Relaxed structures: In0.6875Ga0.3125As/In0.625Al0.375As on In0.75Al0.25As(001)

Each layer is strained to the substrate's lattice, and an alloy is one quasirandom cell.

A superlattice of the two layers (Al7As48Ga6In35), relaxed in r2SCAN:
96
Lattice="8.4584 0 0 0 8.4584 0 0 0 35.3439" pbc="T T T"
In 0.014 0.005 0.777
Ga 4.213 0.005 0.78
In 0.017 4.224 0.755
In 4.214 4.225 0.757
As 2.225 0.006 2.238
As 6.234 0.017 2.199
As 6.344 4.214 2.246
As 2.115 4.226 2.289
In 6.305 6.346 3.731
In 2.157 2.114 3.809
In 6.303 2.115 3.79
In 2.16 6.347 3.794
As 8.436 6.355 5.229
As 8.454 2.108 5.28
As 4.235 2.222 5.403
As 4.261 6.244 5.354
Ga 4.253 4.257 6.81
In 8.433 4.254 6.788
In 4.254 8.442 6.784
In 8.429 8.439 6.782
As 2.217 4.329 8.202
As 6.341 0.003 8.344
As 6.24 4.23 8.291
As 2.112 8.362 8.254
In 2.146 2.12 9.64
Ga 6.306 2.113 9.65
Ga 2.15 6.346 9.629
Ga 6.312 6.347 9.638
As 0.002 6.328 10.905
As 8.356 2.127 10.994
As 4.232 6.432 11.016
As 4.326 2.022 11.104
In 4.254 4.25 12.493
In 8.434 4.254 12.491
Ga 4.256 8.434 12.481
In 8.438 8.432 12.482
As 6.236 8.43 13.946
As 2.227 8.454 13.889
As 2.115 4.228 13.974
As 6.343 4.248 14.035
In 2.157 2.095 15.472
In 6.303 2.093 15.499
In 2.158 6.357 15.475
In 6.303 6.358 15.546
As 0.011 2.082 16.963
As 0.022 6.372 16.981
As 4.219 2.197 17.086
As 4.207 6.257 17.105
In 0.016 0.002 18.536
In 4.213 0.003 18.539
In 0.016 4.222 18.473
Al 4.215 4.223 18.486
As 2.224 4.224 19.928
As 6.237 4.226 19.877
As 6.345 0 20.035
As 2.114 0.002 20.086
In 6.308 2.161 21.488
In 2.156 6.296 21.544
In 6.308 6.295 21.485
In 2.155 2.16 21.551
As 8.433 2.227 23.004
As 8.434 6.23 23.001
As 4.262 2.116 23.121
As 4.261 6.341 23.118
Al 4.268 4.229 24.411
Al 8.415 4.229 24.404
Al 4.27 8.457 24.423
In 8.405 8.457 24.413
As 2.112 4.229 25.614
As 2.218 0 25.744
As 6.34 4.229 25.802
As 6.227 -0.001 25.93
In 2.152 2.161 27.203
Al 6.311 2.156 27.201
In 2.153 6.297 27.203
Al 6.312 6.302 27.201
As 8.358 2.134 28.557
As 8.358 6.324 28.555
As 4.338 2.242 28.672
As 4.338 6.217 28.672
In 4.272 -0.001 30.058
In 8.416 -0.001 30.059
Al 4.271 4.23 30.125
In 8.416 4.23 30.129
As 2.226 4.232 31.506
As 2.116 8.457 31.523
As 6.228 4.231 31.605
As 6.344 8.457 31.625
In 2.156 2.108 33.061
In 6.307 2.109 33.139
In 2.155 6.352 33.07
In 6.308 6.35 33.144
As 0.025 2.118 34.573
As 0.023 6.341 34.584
As 4.206 2.011 34.69
As 4.209 6.45 34.7
